Relaxed structures from a DFT study of the 180° domain wall on (010) in polar orthorhombic (Pca21) Zr0.929Si0.071O2

They can include metastable forms and reference structures, such as a clean host or a free molecule. Learned potentials proposed many of the starting structures, and made any amorphous part.

The alloy with the wall at one place (O112Si4Zr52), relaxed in r2SCAN+rVV10:
168
Lattice="5.0527 5.2954 0 -5.0527 5.2954 0 0.1031 0.0498 35.2104" pbc="T T T"
O -1.193 1.359 0.248
O -3.714 6.534 0.234
O 1.325 6.527 0.222
O -1.186 6.621 0.212
Zr 0.11 2.806 1.145
Zr -2.443 5.087 1.2
Zr 2.633 5.094 1.178
Zr 0.116 8.066 1.257
O -3.055 3.245 2.134
O 1.95 3.307 2.136
O -0.633 4.505 2.189
O -0.54 9.902 2.454
O 1.843 5.939 2.807
O -0.418 1.812 2.894
O -3.273 5.888 2.941
O -0.679 7.183 2.877
Si 0.213 0.248 3.681
Zr 2.724 7.578 3.765
Zr 0.075 5.398 3.873
Zr -2.474 7.754 3.901
O -4.082 4.304 4.729
O -1.327 3.728 4.837
O 1.294 4.103 4.853
O 4 6.09 4.886
O -1.181 6.342 5.195
O 1.438 6.739 5.189
O -1.411 8.849 5.218
O 1.338 1.491 5.253
Zr -2.63 5.093 6.083
Zr 0.007 2.804 6.219
Zr 0.061 8.004 6.24
Zr 2.71 5.105 6.254
O 1.853 8.626 7.051
O 1.743 3.387 7.231
O -0.765 4.547 7.166
O -0.56 9.839 7.441
O -0.875 1.838 7.743
O 1.663 6.001 7.835
O -3.47 5.823 7.888
O -0.928 7.168 7.864
Zr -0.159 5.481 8.837
Zr -2.805 7.589 8.811
Zr 2.486 7.666 8.803
Si 0.212 10.394 8.861
O 1.146 9.165 9.647
O 1.228 3.785 9.885
O -1.375 4.134 9.855
O 3.909 4.44 9.86
O 0.83 1.081 10.026
O 1.024 6.635 10.197
O -1.548 6.711 10.28
O 3.449 6.884 10.437
Zr -0.166 2.823 11.177
Zr -2.67 5.152 11.241
Zr 2.418 5.229 11.166
Zr -0.158 8.173 11.158
O 3.126 3.429 12.178
O 0.578 4.631 12.197
O 0.601 9.888 12.196
O -1.934 3.464 12.255
O 0.617 1.936 12.835
O -1.961 6.056 12.915
O 0.561 7.297 12.874
O 3.08 6.022 12.951
Zr 2.392 2.547 13.869
Zr -0.117 5.502 13.862
Zr 4.899 5.502 13.89
Zr 2.384 7.829 13.9
O 1.13 3.889 14.899
O -1.39 4.14 14.895
O 1.112 9.209 14.887
O 3.635 4.155 15.002
O 1.116 1.264 15.234
O 1.134 6.555 15.246
O -1.387 1.526 15.263
O -1.409 6.817 15.264
Zr -2.653 5.202 16.207
Zr -0.093 2.866 16.274
Zr 2.39 5.228 16.32
Zr -0.143 8.168 16.272
O 0.586 4.691 17.229
O 0.642 9.925 17.247
O -1.825 3.521 17.308
O 3.125 3.408 17.547
O 0.759 7.283 17.832
O 3.305 6.138 17.876
O -2.025 6.19 17.913
O 0.837 2.078 17.974
Si 2.37 2.459 18.755
Zr -0.198 5.649 18.832
Zr -0.009 0.237 18.947
Zr 2.484 7.858 18.916
O 1.575 3.639 19.833
O -1.439 7.191 19.924
O 1.291 9.147 19.944
O -1.172 4.265 19.981
O 3.982 4.432 20.207
O 1.105 6.48 20.24
O -1.336 1.635 20.267
O -3.842 6.456 20.329
Zr 0.11 2.834 21.218
Zr -2.57 5.137 21.335
Zr 2.503 5.235 21.274
Zr -0.096 8.159 21.26
O -1.712 3.42 22.309
O 0.778 4.554 22.262
O 3.301 3.473 22.396
O -4.231 4.534 22.393
O -1.673 6.139 22.835
O 0.777 1.917 22.94
O 0.794 7.221 22.899
O 3.287 6.059 22.966
Zr 0.042 5.499 23.932
Zr 2.536 7.851 23.932
Zr -0.029 0.191 23.987
Zr -2.54 7.834 23.971
O 1.261 3.878 24.987
O -1.26 4.163 24.958
O 1.247 9.169 25
O 3.768 4.169 25.13
O -1.265 1.544 25.328
O -3.804 6.527 25.335
O 1.266 6.529 25.31
O -1.267 6.799 25.305
Zr -2.517 5.178 26.299
Zr 0.038 2.849 26.36
Zr 2.515 5.24 26.413
Zr -0.008 8.152 26.363
O 0.723 4.667 27.322
O -1.68 3.505 27.39
O -4.259 4.599 27.353
O 3.269 3.402 27.641
O 0.923 7.248 27.905
O 3.469 6.139 27.953
O -1.857 6.184 27.978
O 0.99 2.056 28.06
Si -2.54 7.752 28.836
Zr -0.052 5.633 28.922
Zr 0.136 0.226 29.039
Zr 2.631 7.845 29.007
O 1.702 3.631 29.912
O -1.306 7.167 30.008
O 1.422 9.142 30.016
O -1.045 4.239 30.053
O 4.106 4.412 30.277
O 1.245 6.486 30.336
O -1.196 1.61 30.36
O -3.71 6.447 30.44
Zr 0.241 2.823 31.311
Zr 0.031 8.158 31.335
Zr -2.437 5.108 31.412
Zr 2.632 5.208 31.363
O 0.843 4.585 32.294
O -1.649 3.365 32.363
O -4.15 4.547 32.432
O -1.688 8.709 32.426
O -1.593 6.085 32.97
O 0.876 7.25 33.036
O 0.878 1.95 33.076
O 3.388 6.007 33.096
Zr 0.195 5.505 34.026
Zr 2.696 7.811 34.038
Zr 0.178 0.201 34.071
Zr -2.331 7.793 34.084
O -1.058 3.959 35
O 1.483 4.053 34.989
O -3.584 4.067 35.057
O -1.025 9.23 35.143

The alloy with the wall at one place (O112Si4Zr52), relaxed in r2SCAN+rVV10:
168
Lattice="5.0527 5.2954 0 -5.0527 5.2954 0 0.1031 0.0498 35.2104" pbc="T T T"
O -1.104 1.348 0.231
O -3.627 6.521 0.229
O 1.414 6.51 0.194
O -1.098 6.597 0.205
Zr 0.199 2.799 1.113
Zr -2.373 5.078 1.196
Zr 2.719 5.087 1.154
Zr 0.205 8.041 1.224
O -2.995 3.256 2.131
O 2.014 3.334 2.153
O -0.583 4.48 2.196
O -0.45 9.877 2.386
O 1.909 5.968 2.754
O -0.318 1.82 2.852
O -3.207 5.9 2.946
O -0.632 7.197 2.86
Si -4.792 5.507 3.616
Zr 2.857 7.61 3.737
Zr 0.169 5.419 3.821
Zr -2.383 7.772 3.894
O 4.032 5.976 4.712
O -4.029 4.381 4.76
O -1.277 3.728 4.919
O 1.336 4.152 4.886
O 1.503 6.839 5.095
O -1.1 6.279 5.17
O 1.446 1.578 5.302
O -1.402 8.81 5.331
Zr -2.633 5.182 6.133
Zr 0.148 2.857 6.232
Zr 2.788 5.233 6.253
Zr 0.102 7.91 6.269
O -1.286 1.701 7.086
O 1.631 8.866 7.202
O 1.587 3.668 7.431
O -1.034 4.312 7.431
O 1.407 6.29 7.591
O 4.259 4.464 7.66
O -1.133 7.005 7.675
O -3.814 6.21 7.867
Zr -2.353 2.548 8.602
Si -4.939 5.339 8.741
Zr 0.008 5.422 8.755
Zr -2.518 7.868 8.9
O 4.069 6.256 9.633
O -3.996 4.401 9.767
O -1.322 3.75 9.976
O 1.27 4.328 9.959
O 1.553 6.968 10.137
O -1.084 6.43 10.177
O -1.404 8.953 10.158
O 1.464 1.686 10.41
Zr -2.528 5.286 11.2
Zr 2.705 5.31 11.156
Zr 0.115 8.129 11.199
Zr 0.142 3.024 11.287
O -3.255 3.583 12.21
O 4.423 4.735 12.216
O -0.75 4.72 12.292
O 1.802 3.659 12.37
O -0.783 1.998 12.756
O 1.781 6.238 12.803
O -3.186 6.194 12.943
O -0.711 7.385 12.902
Zr 2.56 7.952 13.849
Zr 0.07 0.302 13.873
Zr 0.068 5.63 13.889
Zr -2.462 7.956 13.937
O -1.223 4.032 14.903
O -3.733 4.241 14.911
O -1.178 9.325 14.904
O 1.327 4.289 14.967
O -1.19 1.401 15.206
O 1.348 6.942 15.233
O 1.329 1.595 15.313
O -1.171 6.693 15.33
Zr 0.038 2.985 16.249
Zr -2.464 5.281 16.25
Zr 2.632 5.344 16.258
Zr 0.071 8.3 16.292
O 1.988 3.481 17.211
O -0.659 4.769 17.247
O 4.449 4.776 17.242
O -3.183 3.594 17.301
O 1.706 6.235 17.848
O -0.637 2.032 17.898
O -3.075 6.335 18.09
O -0.906 7.556 18.105
Si -2.539 7.882 18.487
Zr -0.073 5.686 18.982
Zr 2.635 7.811 18.96
Zr 0.144 0.265 19.05
O 1.726 3.396 19.727
O -0.999 4.072 19.903
O -3.597 3.86 19.953
O -0.971 9.515 20.098
O -1.192 1.392 20.27
O 1.371 6.577 20.29
O -1.171 6.6 20.453
O -3.817 6.347 20.618
Zr 0.224 2.707 21.278
Zr -2.351 5.076 21.335
Zr 2.69 5.097 21.296
Zr 0.102 8.102 21.306
O 0.856 4.528 22.166
O -1.633 3.268 22.27
O -4.143 4.45 22.437
O -1.684 8.623 22.363
O 3.387 5.938 22.982
O 0.838 7.148 22.987
O 0.812 1.926 23.084
O -1.704 5.925 23.081
Zr 0.138 0.12 24.017
Zr 0.164 5.402 23.962
Zr -2.387 7.724 24.021
Zr 2.664 7.752 23.965
O 1.407 3.824 24.992
O -1.111 4.027 24.974
O 1.407 9.101 25.023
O 3.911 4.057 25.117
O 1.41 6.455 25.334
O -1.138 1.432 25.358
O -3.657 6.47 25.4
O -1.108 6.686 25.392
Zr -2.37 5.089 26.316
Zr 0.167 2.776 26.354
Zr 2.655 5.141 26.418
Zr 0.136 8.08 26.371
O 0.825 4.615 27.315
O -1.566 3.419 27.398
O -4.155 4.544 27.351
O -1.686 8.605 27.637
O 1.02 7.198 27.937
O -1.79 6.091 28.034
O 3.552 6.053 27.986
O 1.072 2.01 28.083
Zr 0.067 5.572 28.926
Si -2.444 7.673 28.852
Zr -4.798 5.468 29.032
Zr 2.746 7.779 29.02
O 1.812 3.591 29.912
O -1.191 7.109 30.026
O 1.54 9.101 30.013
O -0.929 4.178 30.053
O 1.359 6.44 30.343
O -0.836 9.655 30.263
O -1.083 1.554 30.379
O -3.588 6.417 30.427
Zr 0.349 2.787 31.3
Zr 0.143 8.12 31.321
Zr -2.322 5.073 31.395
Zr 2.747 5.16 31.352
O 0.944 4.554 32.286
O -1.544 3.335 32.357
O -4.045 4.527 32.419
O -1.581 8.675 32.416
O -1.502 6.055 32.966
O 0.966 7.229 33.03
O 0.973 1.926 33.072
O 3.477 5.976 33.092
Zr 0.286 5.479 34.004
Zr 2.788 7.791 34.022
Zr -4.783 5.472 34.05
Zr -2.234 7.767 34.068
O -3.498 4.048 35.044
O -0.974 3.95 34.994
O 1.575 4.033 34.977
O -0.939 9.203 35.119

The alloy with the wall at one place (O112Si4Zr52), relaxed in r2SCAN+rVV10:
168
Lattice="5.0527 5.2954 0 -5.0527 5.2954 0 0.1031 0.0498 35.2104" pbc="T T T"
O -1.115 1.374 0.228
O -3.638 6.548 0.222
O 1.404 6.538 0.194
O -1.111 6.626 0.206
Zr 0.192 2.821 1.119
Zr -2.377 5.1 1.193
Zr 2.711 5.109 1.15
Zr 0.198 8.067 1.229
O -2.989 3.27 2.125
O 2.018 3.349 2.156
O -0.581 4.504 2.194
O -0.439 9.889 2.385
O -0.318 1.835 2.849
O 1.921 5.982 2.758
O -3.202 5.92 2.943
O -0.615 7.205 2.867
Si -4.776 5.511 3.621
Zr -2.191 2.328 3.741
Zr 0.191 5.419 3.83
Zr -2.366 7.777 3.901
O 4.053 5.977 4.712
O -3.994 4.384 4.756
O -1.243 3.724 4.92
O 1.371 4.156 4.896
O 1.527 6.834 5.103
O -1.078 6.273 5.177
O 1.475 1.575 5.316
O -1.366 8.799 5.341
Zr -2.601 5.17 6.149
Zr 0.178 2.861 6.237
Zr 2.842 5.218 6.265
Zr 0.13 7.89 6.292
O -1.214 1.669 7.108
O 1.692 8.821 7.196
O -0.987 4.298 7.437
O 1.626 3.632 7.462
O 1.476 6.249 7.601
O -1.059 6.966 7.701
O -0.728 9.717 7.667
O -3.731 6.143 7.888
Zr -2.3 2.51 8.616
Si -4.857 5.271 8.76
Zr 0.102 5.351 8.775
Zr -2.453 7.815 8.919
O 4.16 6.181 9.662
O -3.906 4.319 9.771
O -1.224 3.669 9.98
O 1.361 4.261 9.999
O 1.641 6.893 10.146
O -0.991 6.342 10.198
O -1.314 8.871 10.181
O -3.494 6.909 10.426
Zr -2.435 5.196 11.22
Zr 2.816 5.236 11.179
Zr 0.206 8.031 11.226
Zr 0.221 2.929 11.309
O -3.167 3.487 12.231
O -0.69 4.599 12.33
O -0.574 9.881 12.281
O 1.833 3.592 12.452
O -0.705 1.85 12.726
O 1.886 6.15 12.812
O -3.108 6.107 12.935
O -0.606 7.237 12.9
Zr 0.192 0.178 13.904
Zr -2.353 2.56 13.873
Zr 0.238 5.473 13.897
Zr -2.317 7.849 13.935
O -1.028 3.855 14.931
O -3.579 4.146 14.923
O -1.047 9.163 14.973
O 1.496 4.203 15.109
O -1.056 1.247 15.214
O 1.483 1.531 15.306
O -1.018 6.518 15.29
O 1.489 6.849 15.252
Zr -2.308 5.187 16.245
Zr 0.227 2.878 16.318
Zr 0.188 8.13 16.32
Zr 2.774 5.254 16.364
O -0.583 4.6 17.315
O -0.492 9.966 17.274
O -3.151 3.516 17.354
O 2.01 3.424 17.605
O -0.7 1.936 17.843
O -2.958 6.188 17.924
O 1.793 6.163 17.882
O -0.764 7.354 18.024
Si -2.279 7.774 18.785
Zr 0.31 0.33 18.866
Zr 0.103 5.526 18.994
Zr 2.67 7.852 18.95
O 1.563 1.881 19.948
O -1.442 8.932 19.866
O -1.168 3.843 19.968
O -3.756 4.248 20.021
O 1.2 4.418 20.222
O -0.977 1.183 20.29
O 1.458 6.907 20.304
O -1.074 6.443 20.423
Zr 0.233 2.861 21.282
Zr 2.69 5.197 21.298
Zr 0.027 8.115 21.264
Zr -2.342 5.096 21.378
O 1.982 3.379 22.337
O 1.925 8.647 22.308
O -0.59 9.861 22.287
O -0.617 4.542 22.387
O -3.18 6.064 22.945
O -0.59 1.938 22.99
O 1.951 5.992 23.032
O -0.575 7.247 23.045
Zr 0.068 0.204 23.995
Zr 0.128 5.487 24.033
Zr -2.419 7.795 24.009
Zr 2.639 7.793 23.977
O 1.339 9.244 24.944
O 1.353 3.921 25
O -1.175 4.04 24.98
O 3.844 4.044 25.063
O -1.147 6.585 25.417
O 3.908 6.591 25.401
O -3.678 6.687 25.359
O 1.393 6.711 25.393
Zr 0.108 2.849 26.346
Zr -2.454 5.14 26.304
Zr 0.091 8.144 26.336
Zr 2.617 5.154 26.424
O -4.291 4.639 27.281
O 0.725 4.708 27.285
O -1.687 3.449 27.364
O -1.801 8.625 27.605
O 3.413 6.066 28.036
O 0.885 7.313 27.979
O 0.942 2.083 28.088
O -1.933 6.122 28.067
Zr -0.007 5.655 28.924
Si -2.542 7.693 28.861
Zr 0.184 0.223 29.027
Zr 2.68 7.823 29.024
O 1.757 3.639 29.91
O -0.981 4.225 30.037
O -1.244 7.152 30.031
O 1.486 9.167 29.995
O 4.164 4.398 30.254
O 1.307 6.492 30.346
O -1.128 1.598 30.38
O -3.624 6.482 30.386
Zr 0.302 2.836 31.298
Zr 2.702 5.205 31.349
Zr 0.102 8.168 31.321
Zr -2.361 5.129 31.383
O -1.59 3.384 32.346
O 0.905 4.597 32.284
O -4.084 4.58 32.4
O -1.618 8.72 32.414
O -1.527 6.092 32.962
O 0.936 7.276 33.032
O 0.948 1.964 33.061
O 3.451 6.015 33.086
Zr 0.25 0.212 34.05
Zr 0.266 5.516 34.009
Zr 2.77 7.824 34.02
Zr -2.253 7.799 34.068
O -0.985 3.976 34.99
O -3.51 4.08 35.038
O 1.562 4.064 34.978
O -0.95 9.23 35.115
